Relaxed crystal structures

BaSrCaWO6 (Pc), relaxed in r2SCAN:
{"group": "Pc", "cell": {"a": 5.879, "b": 5.898, "c": 10.193, "beta": 125.55}, "sites": [["Sr", "2a", 0.242, 0.7877, 0.749], ["Ba", "2a", 0.7531, 0.7384, 0.249], ["Ca", "2a", 0, 0.7438, -0.0016], ["W", "2a", 0.5027, 0.7487, 0.5003], ["O", "2a", 0.2289, 0.9629, 0.4727], ["O", "2a", 0.7997, 0.5568, 0.5385], ["O", "2a", 0.2729, 0.4894, 0.4593], ["O", "2a", 0.7435, -0.0002, 0.5317], ["O", "2a", 0.3256, 0.7699, 0.2721], ["O", "2a", 0.6505, 0.7404, 0.7259]]}
